Relaxed structures from a DFT study of HCOOH adsorbed on α-cristobalite SiO2(101) with 2.4 OSiMe3 and 2.4 OH per nm²

They can include metastable forms and reference structures, such as a clean host or a free molecule. Learned potentials proposed many of the starting structures, and made any amorphous part.

A slab (C13H50O66Si36), relaxed in r2SCAN+rVV10 with the first 40 atoms held:
165
Lattice="12.8567 0 0 -2.0524 12.6918 0 0 0 29" pbc="T T F"
H 7.08 2.814 5
H 3.353 5.987 5
H -0.375 9.16 5
H 8.755 12.333 5
H 1.73 0.184 5.474
H 10.859 3.357 5.474
H 7.132 6.53 5.474
H 3.405 9.703 5.474
O 5.86 1.102 6.332
O 2.133 4.275 6.332
O 11.262 7.448 6.332
O 7.535 10.621 6.332
Si 6.589 2.542 6.355
Si 2.862 5.715 6.355
Si -0.866 8.888 6.355
Si 8.264 12.061 6.355
Si 2.254 0.294 6.843
O 9.267 0.518 6.773
Si 11.383 3.467 6.843
O 5.539 3.691 6.773
Si 7.656 6.64 6.843
O 1.812 6.864 6.773
Si 3.929 9.813 6.843
O 10.941 10.037 6.773
O 0 2.816 6.898
O 9.129 5.989 6.898
O 5.402 9.162 6.898
O 1.675 12.335 6.898
Si 5.232 0.017 7.345
O 2.383 1.84 7.29
Si 1.505 3.19 7.345
O 11.512 5.013 7.29
Si 10.634 6.363 7.345
O 7.785 8.186 7.29
Si 6.907 9.536 7.345
O 4.058 11.358 7.29
O 7.806 2.577 7.414
O 4.078 5.75 7.414
O 0.351 8.923 7.414
O 9.48 12.096 7.414
Si 9.104 1.723 7.833
Si 5.376 4.89 7.845
Si 1.652 8.066 7.844
Si 10.775 11.236 7.85
O 10.411 2.671 7.866
O 6.681 5.843 7.866
O 2.954 9.021 7.865
O -0.773 12.186 7.867
O 5.285 0.648 8.83
O 1.538 3.806 8.845
O 10.679 6.995 8.833
O 6.915 10.142 8.853
O 8.881 1.126 9.308
O 5.171 4.269 9.319
O 1.472 7.474 9.333
O 10.548 10.651 9.338
O 9.543 5.096 10.209
O 2.076 11.447 10.214
Si 4.817 0.219 10.308
O 0.452 1.911 10.275
Si 1.103 3.389 10.344
Si 10.212 6.566 10.318
O 5.835 8.251 10.295
Si 6.476 9.731 10.359
O 11.076 0.572 10.675
O 7.352 3.716 10.739
O -0.152 10.104 10.744
Si 9.586 1.182 10.754
Si 5.854 4.318 10.783
O 3.617 6.954 10.827
Si 2.122 7.547 10.812
Si -1.656 10.69 10.815
O 3.705 1.255 10.85
O 0.004 4.42 10.927
O 9.117 7.612 10.873
O 5.386 10.772 10.949
Si 1.34 10.446 11.245
O 6.063 0.251 11.325
Si 12.537 0.902 11.282
O 9.7 2.7 11.312
O 2.368 3.44 11.347
Si 8.846 4.071 11.252
O 5.955 5.837 11.316
O 11.473 6.591 11.323
Si 5.127 7.231 11.341
O 2.161 9.073 11.356
O 7.746 9.785 11.356
O -1.552 12.205 11.384
O 8.686 0.297 11.742
Si 3.612 2.531 11.841
O 4.961 3.42 11.783
O 1.215 6.645 11.784
O 10.323 9.783 11.815
Si -0.12 5.739 11.858
Si 8.979 8.88 11.874
Si 5.286 12.103 11.863
O 1.304 11.155 12.733
O 12.466 1.514 12.782
O 8.878 4.682 12.755
O 5.231 7.783 12.844
H 0.984 12.066 12.764
H 12.1 2.396 12.899
H 8.351 5.467 12.933
O 3.38 1.97 13.331
H 4.495 8.202 13.327
O -0.317 5.316 13.397
O 8.748 8.353 13.367
O 5.114 11.805 13.435
H 7.639 2.276 13.494
H 0.046 8.35 13.611
H 11.167 8.134 13.856
H 6.016 1.837 14.02
H 3.672 4.946 14.148
H 6.665 6.197 14.205
O 3.205 8.907 14.187
H 6.205 9.713 14.187
H 9.951 1.004 14.308
C 7.067 1.833 14.313
C -0.713 8.002 14.32
H 1.653 10.622 14.281
H 7.924 11.94 14.295
H 0.851 3.449 14.478
Si 7.67 0.108 14.685
H 5.121 4.081 14.658
C 9.54 0.116 14.793
Si -0.331 6.24 14.789
Si 3.159 2.616 14.855
C 4.066 4.244 14.887
H 2.11 6.62 14.917
Si 8.039 8.153 14.852
H 0.863 1.773 15.027
H 8.16 5.645 15.009
C 7.386 6.414 14.998
C 6.665 9.373 15.112
H 7.185 2.492 15.178
C 1.333 2.75 15.163
H -0.663 8.657 15.193
C 2.833 9.472 15.19
O 1.916 10.415 15.219
H 10.297 5.382 15.434
C 1.34 6.267 15.606
H 5.88 8.915 15.72
H 7.042 10.242 15.651
H 9.883 0.115 15.831
H 3.547 0.411 15.924
H 4.004 4.728 15.865
C 11.288 5.396 15.89
H 6.842 6.327 15.943
H 11.598 4.356 16.029
H 1.646 5.3 15.998
H 9.747 9.481 16.039
C 3.873 1.439 16.103
H 4.961 1.452 16.108
H 1.136 3.079 16.187
H 10.121 7.761 16.189
C 9.311 8.486 16.17
H 3.214 9.25 16.195
H 3.767 12.046 16.153
C 4.847 12.157 16.254
H 1.301 6.97 16.445
H 5.263 11.193 16.545
H 11.212 5.856 16.877
H 7.084 0.167 17.072
H 3.533 1.718 17.105
H 8.82 8.468 17.148

A slab (C13H50O66Si36), relaxed in r2SCAN+rVV10 with the first 40 atoms held:
165
Lattice="12.8567 0 0 -2.0524 12.6918 0 0 0 29" pbc="T T F"
H 7.08 2.814 5
H 3.353 5.987 5
H -0.375 9.16 5
H 8.755 12.333 5
H 1.73 0.184 5.474
H 10.859 3.357 5.474
H 7.132 6.53 5.474
H 3.405 9.703 5.474
O 5.86 1.102 6.332
O 2.133 4.275 6.332
O 11.262 7.448 6.332
O 7.535 10.621 6.332
Si 6.589 2.542 6.355
Si 2.862 5.715 6.355
Si -0.866 8.888 6.355
Si 8.264 12.061 6.355
Si 2.254 0.294 6.843
O 9.267 0.518 6.773
Si 11.383 3.467 6.843
O 5.539 3.691 6.773
Si 7.656 6.64 6.843
O 1.812 6.864 6.773
Si 3.929 9.813 6.843
O 10.941 10.037 6.773
O 0 2.816 6.898
O 9.129 5.989 6.898
O 5.402 9.162 6.898
O 1.675 12.335 6.898
Si 5.232 0.017 7.345
O 2.383 1.84 7.29
Si 1.505 3.19 7.345
O 11.512 5.013 7.29
Si 10.634 6.363 7.345
O 7.785 8.186 7.29
Si 6.907 9.536 7.345
O 4.058 11.358 7.29
O 7.806 2.577 7.414
O 4.078 5.75 7.414
O 0.351 8.923 7.414
O 9.48 12.096 7.414
Si 9.101 1.723 7.833
Si 5.377 4.892 7.846
Si 1.648 8.066 7.836
O 10.411 2.669 7.867
O 6.681 5.846 7.865
O 2.955 9.015 7.866
Si 10.781 11.233 7.856
O -0.778 12.197 7.866
O 5.264 0.635 8.836
O 1.52 3.807 8.848
O 10.672 7.007 8.826
O 6.947 10.162 8.84
O 8.858 1.131 9.309
O 5.192 4.299 9.335
O 1.425 7.45 9.306
O 10.628 10.627 9.35
O 9.617 5.093 10.242
O 5.843 8.264 10.243
Si 4.829 0.232 10.34
O 0.483 1.937 10.345
Si 10.248 6.58 10.322
Si 6.496 9.739 10.333
O 2.1 11.46 10.296
Si 1.131 3.419 10.367
O 11.085 0.595 10.603
O 3.639 6.89 10.646
Si 9.586 1.177 10.741
O 7.386 3.778 10.737
Si 2.157 7.523 10.741
Si 5.88 4.354 10.797
Si -1.605 10.677 10.846
O 3.751 1.301 10.883
O 9.137 7.598 10.899
O -0.093 10.119 10.894
O 5.398 10.771 10.912
O 0.027 4.434 10.976
Si 5.099 7.238 11.249
O 6.126 0.292 11.299
Si 12.527 0.893 11.259
O 9.703 2.686 11.32
O 2.419 3.493 11.33
Si 8.883 4.079 11.269
O 11.535 6.649 11.29
O 2.282 9.042 11.264
O 7.753 9.774 11.344
O 5.959 5.875 11.356
Si 1.436 10.423 11.356
O -1.582 12.202 11.395
O 8.735 0.265 11.751
O 5.006 3.456 11.804
O 1.282 6.65 11.771
O 10.333 9.779 11.825
Si 5.311 12.098 11.838
Si 3.648 2.578 11.865
Si -0.08 5.787 11.861
Si 8.988 8.88 11.881
O 12.347 1.465 12.791
O 8.923 4.662 12.78
O 5.017 7.841 12.754
H 11.97 2.344 12.905
H 4.6 8.701 12.875
O 1.596 10.942 12.866
H 8.446 5.476 12.966
H 0.911 11.445 13.344
O 3.398 2.1 13.371
O -0.311 5.444 13.416
O 8.721 8.37 13.375
O 5.117 11.697 13.379
H 0.03 8.546 13.488
H 7.497 2.109 13.619
H 11.187 8.292 13.904
H 5.809 1.716 13.951
H 12.351 0.303 14.055
H 3.861 5.047 14.211
O -0.369 12.194 14.215
H 6.839 6.073 14.337
C -0.648 8.178 14.263
H 6.363 9.905 14.304
C 6.819 1.671 14.358
H 0.896 3.641 14.378
H 9.703 0.5 14.461
H 2.24 6.851 14.582
H 5.225 4.07 14.746
O 10.295 12.225 14.683
Si -0.189 6.441 14.751
C -1.345 11.729 14.762
Si 5.288 12.621 14.76
Si 3.17 2.746 14.882
Si 8.043 8.158 14.873
C 4.18 4.313 14.954
H 0.854 2.02 15.084
C 1.344 2.995 15.133
H 8.413 5.661 15.06
C 7.582 6.366 15.086
H 5.616 8.527 15.106
H -0.512 8.827 15.132
C 6.499 9.168 15.095
H 6.862 2.308 15.246
C 9.134 0.008 15.254
C 1.559 6.532 15.375
H -1.323 10.837 15.4
H 7.544 11.732 15.438
H 10.505 5.683 15.681
H 3.187 11.731 15.665
H 1.925 5.59 15.778
H 4.136 4.793 15.935
H 3.321 0.555 15.995
C 11.539 5.701 16.029
H 6.543 9.703 16.046
H 9.487 9.776 16.033
C 4.213 11.798 16.033
H 1.139 3.422 16.118
H 7.093 6.253 16.058
H 10.22 8.165 16.115
H 9.249 0.612 16.159
C 3.741 1.545 16.179
H 4.824 1.454 16.227
H 11.835 4.669 16.234
H 1.612 7.28 16.171
C 9.278 8.709 16.154
H 4.562 10.783 16.226
H 11.572 6.252 16.971
H 4.2 12.34 16.981
H 3.39 1.881 17.159
H 8.85 8.571 17.151

A slab (C13H50O66Si36), relaxed in r2SCAN+rVV10 with the first 40 atoms held:
165
Lattice="12.8567 0 0 -2.0524 12.6918 0 0 0 29" pbc="T T F"
H 7.08 2.814 5
H 3.353 5.987 5
H -0.375 9.16 5
H 8.755 12.333 5
H 1.73 0.184 5.474
H 10.859 3.357 5.474
H 7.132 6.53 5.474
H 3.405 9.703 5.474
O 5.86 1.102 6.332
O 2.133 4.275 6.332
O 11.262 7.448 6.332
O 7.535 10.621 6.332
Si 6.589 2.542 6.355
Si 2.862 5.715 6.355
Si -0.866 8.888 6.355
Si 8.264 12.061 6.355
Si 2.254 0.294 6.843
O 9.267 0.518 6.773
Si 11.383 3.467 6.843
O 5.539 3.691 6.773
Si 7.656 6.64 6.843
O 1.812 6.864 6.773
Si 3.929 9.813 6.843
O 10.941 10.037 6.773
O 0 2.816 6.898
O 9.129 5.989 6.898
O 5.402 9.162 6.898
O 1.675 12.335 6.898
Si 5.232 0.017 7.345
O 2.383 1.84 7.29
Si 1.505 3.19 7.345
O 11.512 5.013 7.29
Si 10.634 6.363 7.345
O 7.785 8.186 7.29
Si 6.907 9.536 7.345
O 4.058 11.358 7.29
O 7.806 2.577 7.414
O 4.078 5.75 7.414
O 0.351 8.923 7.414
O 9.48 12.096 7.414
Si 9.103 1.724 7.832
Si 5.376 4.89 7.846
Si 1.649 8.066 7.842
O 10.412 2.671 7.866
O 6.681 5.843 7.866
O 2.954 9.018 7.866
Si 10.777 11.236 7.852
O -0.774 12.188 7.866
O 5.283 0.649 8.829
O 1.543 3.807 8.844
O 10.686 6.99 8.836
O 6.914 10.149 8.852
O 8.872 1.133 9.307
O 5.173 4.279 9.325
O 1.446 7.463 9.322
O 10.57 10.648 9.343
O 9.539 5.096 10.207
O 2.064 11.458 10.22
Si 4.807 0.226 10.308
O 0.45 1.913 10.271
Si 1.1 3.392 10.34
Si 10.212 6.564 10.319
O 5.822 8.255 10.268
Si 6.467 9.732 10.354
O 11.07 0.579 10.659
Si 9.583 1.188 10.749
O 3.71 1.281 10.842
O 7.342 3.733 10.761
Si 5.844 4.337 10.794
O 3.601 6.918 10.774
Si 2.113 7.537 10.791
O -0.141 10.109 10.795
Si -1.646 10.691 10.828
O -0.002 4.428 10.909
O 9.116 7.613 10.866
O 5.383 10.776 10.954
O 6.06 0.262 11.32
Si 12.53 0.906 11.275
O 9.692 2.704 11.316
Si 8.843 4.078 11.257
O 5.943 5.859 11.327
O 11.46 6.584 11.343
Si 5.094 7.243 11.307
O 2.195 9.064 11.318
Si 1.365 10.444 11.274
O 2.356 3.449 11.354
O 7.733 9.775 11.357
O -1.565 12.209 11.393
O 8.686 0.301 11.739
Si 3.605 2.545 11.844
O 4.946 3.446 11.796
O 1.204 6.656 11.783
O 10.315 9.784 11.817
Si -0.119 5.736 11.857
Si 8.974 8.878 11.868
Si 5.281 12.115 11.855
O 12.438 1.53 12.768
O 8.888 4.698 12.758
O 5.131 7.876 12.781
O 1.425 11.063 12.778
H 12.074 2.415 12.868
H 8.349 5.475 12.934
H 1.083 11.951 12.924
O 3.371 1.98 13.332
H 4.314 8.107 13.275
H 7.58 2.313 13.432
O -0.299 5.279 13.39
O 8.742 8.343 13.362
O 5.109 11.838 13.437
H 0.035 8.28 13.798
H 11.141 8.074 13.86
H 5.976 1.869 14.009
H 6.583 6.225 14.043
H 6.149 9.683 14.104
H 3.458 4.96 14.202
O 2.976 8.484 14.229
H 7.939 12.069 14.213
H 9.93 1.128 14.303
C 7.035 1.88 14.274
C -0.792 7.904 14.412
H 0.761 3.325 14.526
H 3.575 10.422 14.471
Si 7.672 0.173 14.663
H 4.97 4.18 14.671
C 2.892 9.599 14.699
C 9.541 0.212 14.754
Si -0.474 6.111 14.822
Si 7.964 8.14 14.811
Si 3.106 2.59 14.861
C 3.91 4.27 14.92
C 7.23 6.429 14.899
H 0.851 1.627 14.984
H 7.972 5.634 14.997
C 6.646 9.423 15.036
H 7.17 2.557 15.123
H 10.103 5.211 15.132
C 1.276 2.615 15.174
H 1.917 6.536 15.31
H -0.847 8.514 15.318
H 7.075 10.327 15.467
O 1.959 9.952 15.574
C 11.026 5.206 15.714
H 5.887 9.049 15.729
H 1.358 9.195 15.678
H 9.896 0.173 15.787
H 11.331 4.162 15.828
C 1.079 6.089 15.848
H 6.59 6.373 15.785
H 3.616 0.39 15.871
H 3.833 4.728 15.909
C 3.882 1.429 16.088
H 4.968 1.505 16.102
H 9.675 9.36 16.109
H 1.065 2.879 16.213
H 1.37 5.093 16.176
H 9.965 7.619 16.221
C 9.192 8.383 16.191
H 3.806 12.094 16.193
C 4.887 12.227 16.255
H 5.329 11.278 16.557
H 10.82 5.601 16.711
H 0.901 6.688 16.748
H 7.129 0.257 17.054
H 3.519 1.655 17.094
H 8.659 8.357 17.147

A slab (C13H50O66Si36), relaxed in r2SCAN+rVV10 with the first 40 atoms held:
165
Lattice="12.8567 0 0 -2.0524 12.6918 0 0 0 29" pbc="T T F"
H 7.08 2.814 5
H 3.353 5.987 5
H -0.375 9.16 5
H 8.755 12.333 5
H 1.73 0.184 5.474
H 10.859 3.357 5.474
H 7.132 6.53 5.474
H 3.405 9.703 5.474
O 5.86 1.102 6.332
O 2.133 4.275 6.332
O 11.262 7.448 6.332
O 7.535 10.621 6.332
Si 6.589 2.542 6.355
Si 2.862 5.715 6.355
Si -0.866 8.888 6.355
Si 8.264 12.061 6.355
Si 2.254 0.294 6.843
O 9.267 0.518 6.773
Si 11.383 3.467 6.843
O 5.539 3.691 6.773
Si 7.656 6.64 6.843
O 1.812 6.864 6.773
Si 3.929 9.813 6.843
O 10.941 10.037 6.773
O 0 2.816 6.898
O 9.129 5.989 6.898
O 5.402 9.162 6.898
O 1.675 12.335 6.898
Si 5.232 0.017 7.345
O 2.383 1.84 7.29
Si 1.505 3.19 7.345
O 11.512 5.013 7.29
Si 10.634 6.363 7.345
O 7.785 8.186 7.29
Si 6.907 9.536 7.345
O 4.058 11.358 7.29
O 7.806 2.577 7.414
O 4.078 5.75 7.414
O 0.351 8.923 7.414
O 9.48 12.096 7.414
Si 9.105 1.719 7.835
Si 5.377 4.892 7.846
Si 1.649 8.07 7.836
O 10.407 2.675 7.868
O 6.682 5.844 7.866
O 2.958 9.016 7.865
Si 10.778 11.234 7.853
O -0.775 12.191 7.865
O 5.281 0.642 8.834
O 10.674 7.005 8.827
O 6.951 10.155 8.841
O 1.499 3.795 8.856
O 8.9 1.098 9.305
O 5.185 4.298 9.334
O 1.426 7.488 9.319
O 10.588 10.625 9.336
O 9.578 5.117 10.246
O 2.083 11.437 10.22
Si 4.817 0.209 10.317
O 0.432 1.929 10.344
Si 10.239 6.595 10.323
O 5.873 8.248 10.261
Si 6.505 9.734 10.335
Si 1.092 3.4 10.376
O 11.09 0.547 10.722
O 3.633 6.941 10.655
Si 9.599 1.149 10.755
O 7.361 3.78 10.766
Si 5.847 4.343 10.807
Si 2.143 7.548 10.761
O -0.111 10.067 10.785
Si -1.608 10.676 10.814
O 3.719 1.253 10.869
O 9.135 7.625 10.885
O 5.389 10.761 10.892
O 0.017 4.438 11
Si 8.873 4.062 11.239
O 6.078 0.242 11.323
Si 12.557 0.875 11.336
O 9.699 2.682 11.275
O 2.395 3.456 11.329
O 11.517 6.64 11.3
Si 5.096 7.246 11.267
O 2.239 9.059 11.341
Si 1.385 10.433 11.287
O -1.493 12.198 11.344
O 5.912 5.856 11.384
O 7.752 9.795 11.353
O 8.688 0.28 11.753
Si 3.619 2.536 11.848
O 4.98 3.412 11.79
O 1.276 6.647 11.764
O 10.333 9.801 11.816
Si 5.293 12.072 11.837
Si -0.09 5.792 11.881
Si 8.993 8.9 11.879
O 8.968 4.587 12.786
O 5.021 7.848 12.77
O 1.424 11.067 12.78
O 12.513 1.39 12.861
H 4.641 8.723 12.9
H 1.036 11.938 12.915
H 8.482 5.361 13.089
H 11.913 2.088 13.167
O 3.382 2.017 13.35
O 8.729 8.375 13.367
H 0.032 8.622 13.354
O 5.12 11.638 13.374
O -0.308 5.522 13.452
H 7.668 2.032 13.677
H 10.032 3.682 13.799
H 11.23 8.326 13.866
H 5.968 1.691 13.993
O 10.71 3.075 14.191
H 3.983 4.967 14.178
C -0.587 8.282 14.188
H 2.368 6.913 14.317
H 9.843 0.222 14.436
C 6.974 1.605 14.407
H 0.949 3.692 14.386
H 6.315 9.777 14.402
H 7.076 5.969 14.465
H 5.31 3.942 14.727
Si -0.056 6.582 14.724
Si 5.375 12.526 14.768
Si 3.196 2.7 14.86
C 4.272 4.221 14.922
Si 8.14 8.152 14.899
H -0.453 9.004 14.997
H 0.852 2.075 15.075
C 1.387 3.025 15.129
H 8.713 5.688 15.127
H 5.689 8.296 15.12
C 7.836 6.335 15.166
C 1.746 6.661 15.178
C 6.51 9.014 15.155
C 7.181 12.476 15.231
H 7.041 2.223 15.306
H 7.55 11.469 15.421
C 10.456 2.867 15.485
H 2.11 5.726 15.6
H 3.262 11.696 15.715
H 11.222 2.208 15.917
H 4.235 4.702 15.903
H 1.891 7.443 15.93
H 9.623 9.871 15.875
H 3.256 0.493 15.973
H 10.761 5.835 15.961
H 9.386 0.372 16.14
H 4.816 1.306 16.135
C 3.739 1.461 16.133
O 9.53 3.333 16.09
H 1.221 3.456 16.121
H 10.317 8.268 16.109
C 9.385 8.829 16.105
H 6.501 9.495 16.135
C 4.297 11.739 16.059
C 11.828 5.931 16.168
H 7.405 6.195 16.162
H 4.621 10.716 16.256
H -0.662 4.944 16.461
H -0.915 6.589 17.034
H 4.318 12.288 17.003
H 3.451 1.809 17.128
H 8.97 8.798 17.116

A slab (C13H50O66Si36), relaxed in r2SCAN+rVV10 with the first 40 atoms held:
165
Lattice="12.8567 0 0 -2.0524 12.6918 0 0 0 29" pbc="T T F"
H 7.08 2.814 5
H 3.353 5.987 5
H -0.375 9.16 5
H 8.755 12.333 5
H 1.73 0.184 5.474
H 10.859 3.357 5.474
H 7.132 6.53 5.474
H 3.405 9.703 5.474
O 5.86 1.102 6.332
O 2.133 4.275 6.332
O 11.262 7.448 6.332
O 7.535 10.621 6.332
Si 6.589 2.542 6.355
Si 2.862 5.715 6.355
Si -0.866 8.888 6.355
Si 8.264 12.061 6.355
Si 2.254 0.294 6.843
O 9.267 0.518 6.773
Si 11.383 3.467 6.843
O 5.539 3.691 6.773
Si 7.656 6.64 6.843
O 1.812 6.864 6.773
Si 3.929 9.813 6.843
O 10.941 10.037 6.773
O 0 2.816 6.898
O 9.129 5.989 6.898
O 5.402 9.162 6.898
O 1.675 12.335 6.898
Si 5.232 0.017 7.345
O 2.383 1.84 7.29
Si 1.505 3.19 7.345
O 11.512 5.013 7.29
Si 10.634 6.363 7.345
O 7.785 8.186 7.29
Si 6.907 9.536 7.345
O 4.058 11.358 7.29
O 7.806 2.577 7.414
O 4.078 5.75 7.414
O 0.351 8.923 7.414
O 9.48 12.096 7.414
Si 9.103 1.722 7.832
Si 5.378 4.892 7.846
Si 1.648 8.067 7.838
O 10.411 2.67 7.867
O 6.681 5.847 7.865
O 2.954 9.018 7.867
Si 10.779 11.234 7.853
O -0.775 12.192 7.866
O 5.232 0.624 8.847
O 1.543 3.814 8.837
O 10.681 7.002 8.83
O 6.944 10.164 8.843
O 8.871 1.12 9.305
O 5.202 4.296 9.336
O 1.428 7.458 9.311
O 10.602 10.628 9.341
O 9.593 5.073 10.192
O 5.813 8.275 10.222
O 0.525 1.881 10.277
Si 1.123 3.381 10.333
Si 10.24 6.551 10.316
Si 6.497 9.734 10.337
Si 4.836 0.239 10.367
O 2.103 11.465 10.371
O 11.114 0.582 10.592
Si 9.619 1.166 10.729
O 3.624 6.891 10.681
O 7.381 3.767 10.77
Si 5.885 4.368 10.8
Si 2.131 7.499 10.761
O -0.103 10.092 10.825
Si -1.613 10.663 10.828
O -0.011 4.382 10.902
O 9.13 7.566 10.899
O 5.41 10.765 10.946
O 3.774 1.3 10.964
Si 5.095 7.25 11.248
O 6.156 0.302 11.291
Si 12.56 0.883 11.253
O 9.72 2.678 11.298
O 2.394 3.488 11.318
Si 8.896 4.066 11.253
O 5.97 5.896 11.337
O 11.507 6.583 11.312
O 2.232 9.01 11.325
O 7.753 9.736 11.35
Si 1.396 10.398 11.365
O -1.555 12.18 11.393
O 8.769 0.255 11.742
O 4.988 3.502 11.814
Si -0.1 5.703 11.836
O 1.25 6.589 11.752
O 10.339 9.748 11.805
Si 5.336 12.11 11.847
Si 3.637 2.626 11.883
Si 8.996 8.849 11.882
O 12.424 1.507 12.746
H 12 2.367 12.833
O 8.991 4.668 12.754
O 5.05 7.862 12.751
H 4.631 8.719 12.877
O 1.44 10.875 12.906
H 8.488 5.461 12.961
H 1.082 11.73 13.224
O 3.391 2.265 13.422
O -0.291 5.265 13.371
O 8.756 8.348 13.385
O 5.131 11.764 13.402
H 7.609 2.199 13.548
H 0.149 8.363 13.685
H 5.926 1.854 13.942
H -1.218 10.749 13.901
H 6.709 6.056 14.007
H 11.306 8.023 14.018
H 6.429 9.906 14.246
H 9.839 0.531 14.3
C 6.949 1.785 14.315
O 2.45 0.104 14.44
H 0.807 3.252 14.426
H 2.339 6.559 14.44
C -0.539 7.924 14.416
H 10.711 12.143 14.474
Si 7.461 0.042 14.737
Si 2.704 1.706 14.787
Si -0.067 6.158 14.765
Si 7.983 8.045 14.822
C -1.47 11.344 14.78
C 7.347 6.293 14.864
H 8.128 5.537 14.958
H 0.963 10.455 14.984
C 9.286 0.082 15.129
C 6.56 9.218 15.081
H 7.03 2.439 15.188
C 1.094 2.536 15.197
C 1.735 6.123 15.24
H 5.625 8.668 15.203
H 0.283 1.809 15.277
H -0.476 8.526 15.326
H 7.659 11.788 15.32
H 2.109 5.117 15.431
C -0.214 11.913 15.394
H 10.888 10.696 15.499
H 10.654 5.361 15.691
H 6.712 6.2 15.75
O 0.71 10.942 15.783
H 3.352 11.902 15.838
H 9.461 0.7 16.014
H 4.841 1.446 16.022
C 11.689 5.372 16.042
H 6.72 9.812 15.982
H 1.171 3.07 16.146
H 1.9 6.72 16.142
H 10.098 7.669 16.099
C 4.405 11.994 16.115
C 3.878 1.918 16.201
H 11.983 4.338 16.228
C 9.199 8.273 16.212
H 9.5 9.317 16.312
H -0.444 12.472 16.31
H 4.049 2.983 16.382
H 4.765 10.993 16.357
H 11.72 5.909 16.993
H 4.463 12.597 17.024
H 3.458 1.492 17.116
H 8.718 7.982 17.151

A slab (C12H48O64Si36), relaxed in r2SCAN+rVV10 with the first 40 atoms held:
160
Lattice="12.8567 0 0 -2.0524 12.6918 0 0 0 29" pbc="T T F"
H 7.08 2.814 5
H 3.353 5.987 5
H -0.375 9.16 5
H 8.755 12.333 5
H 1.73 0.184 5.474
H 10.859 3.357 5.474
H 7.132 6.53 5.474
H 3.405 9.703 5.474
O 5.86 1.102 6.332
O 2.133 4.275 6.332
O 11.262 7.448 6.332
O 7.535 10.621 6.332
Si 6.589 2.542 6.355
Si 2.862 5.715 6.355
Si -0.866 8.888 6.355
Si 8.264 12.061 6.355
Si 2.254 0.294 6.843
O 9.267 0.518 6.773
Si 11.383 3.467 6.843
O 5.539 3.691 6.773
Si 7.656 6.64 6.843
O 1.812 6.864 6.773
Si 3.929 9.813 6.843
O 10.941 10.037 6.773
O 0 2.816 6.898
O 9.129 5.989 6.898
O 5.402 9.162 6.898
O 1.675 12.335 6.898
Si 5.232 0.017 7.345
O 2.383 1.84 7.29
Si 1.505 3.19 7.345
O 11.512 5.013 7.29
Si 10.634 6.363 7.345
O 7.785 8.186 7.29
Si 6.907 9.536 7.345
O 4.058 11.358 7.29
O 7.806 2.577 7.414
O 4.078 5.75 7.414
O 0.351 8.923 7.414
O 9.48 12.096 7.414
Si 9.104 1.722 7.835
Si 5.376 4.891 7.847
Si 1.649 8.069 7.839
O 10.41 2.671 7.866
O 6.681 5.844 7.866
O 2.957 9.016 7.865
Si 10.778 11.235 7.854
O -0.774 12.19 7.865
O 5.282 0.633 8.837
O 10.676 7 8.828
O 6.937 10.149 8.847
O 1.521 3.801 8.851
O 8.88 1.122 9.31
O 5.18 4.294 9.334
O 1.43 7.485 9.323
O 10.587 10.639 9.344
O 9.606 5.067 10.215
O 2.118 11.405 10.235
Si 4.838 0.184 10.321
O 0.485 1.886 10.299
Si 10.248 6.549 10.316
O 5.876 8.223 10.26
Si 6.508 9.708 10.341
Si 1.121 3.37 10.358
O 11.092 0.574 10.653
O 7.372 3.764 10.732
O 3.632 6.934 10.672
Si 9.596 1.161 10.752
Si 5.861 4.322 10.8
Si 2.136 7.525 10.772
O -0.111 10.095 10.789
Si -1.621 10.668 10.828
O 3.731 1.215 10.881
O 9.137 7.565 10.898
O 5.398 10.721 10.939
O 0.021 4.376 10.988
O 6.107 0.229 11.314
Si 12.548 0.881 11.292
O 9.684 2.671 11.331
O 2.413 3.428 11.325
Si 8.873 4.066 11.258
O 11.531 6.596 11.288
Si 5.103 7.225 11.274
O 7.77 9.754 11.344
Si 1.389 10.422 11.302
O 5.911 5.832 11.389
O 2.208 9.029 11.373
O -1.554 12.181 11.405
O 8.722 0.243 11.737
Si 3.638 2.509 11.847
O 4.998 3.381 11.782
O 1.278 6.594 11.759
O 10.344 9.747 11.809
Si 5.315 12.06 11.848
Si -0.086 5.735 11.865
Si 9 8.851 11.876
O 12.447 1.486 12.794
O 8.912 4.676 12.758
O 5.047 7.83 12.779
O 1.43 11.061 12.793
H 12.069 2.363 12.907
H 8.462 5.511 12.922
H 4.665 8.704 12.906
H 1.08 11.948 12.921
O 3.391 1.989 13.348
O -0.306 5.407 13.423
O 8.732 8.333 13.366
H 0.022 8.493 13.436
O 5.141 11.684 13.4
H 7.659 2.128 13.646
H 11.188 8.21 13.848
H 5.973 1.718 13.967
H 3.886 4.949 14.189
C -0.65 8.142 14.224
H 9.892 0.339 14.287
H 6.398 9.864 14.337
C 6.984 1.673 14.377
H 0.934 3.62 14.4
H 6.87 6.042 14.401
H 2.268 6.81 14.524
H 5.253 3.966 14.711
Si -0.164 6.424 14.745
Si 5.451 12.615 14.755
Si 3.181 2.656 14.862
C 4.21 4.209 14.925
Si 8.098 8.127 14.884
H 0.835 1.981 15.043
C 1.366 2.931 15.128
H 8.47 5.629 15.058
C 7.642 6.337 15.119
H -0.551 8.843 15.057
C 6.552 9.132 15.128
C 7.276 12.629 15.133
H 5.673 8.486 15.159
H 7.017 2.296 15.274
C 1.598 6.51 15.333
H 7.679 11.643 15.367
H 1.959 5.569 15.743
H 10.56 5.644 15.733
H 3.405 11.756 15.823
H 4.171 4.685 15.908
H 9.672 9.714 15.936
H 3.314 0.443 15.954
H 9.522 0.587 15.991
H 4.843 1.309 16.131
C 3.762 1.425 16.126
H 1.181 3.333 16.128
C 11.602 5.678 16.054
H 7.195 6.227 16.112
H 1.674 7.269 16.118
H 10.26 8.063 16.134
C 9.365 8.682 16.129
H 6.613 9.669 16.076
C 4.45 11.853 16.124
H 11.918 4.652 16.255
H 4.816 10.855 16.365
H 11.651 6.235 16.993
H 4.484 12.454 17.036
H 3.457 1.753 17.124
H 8.927 8.648 17.13
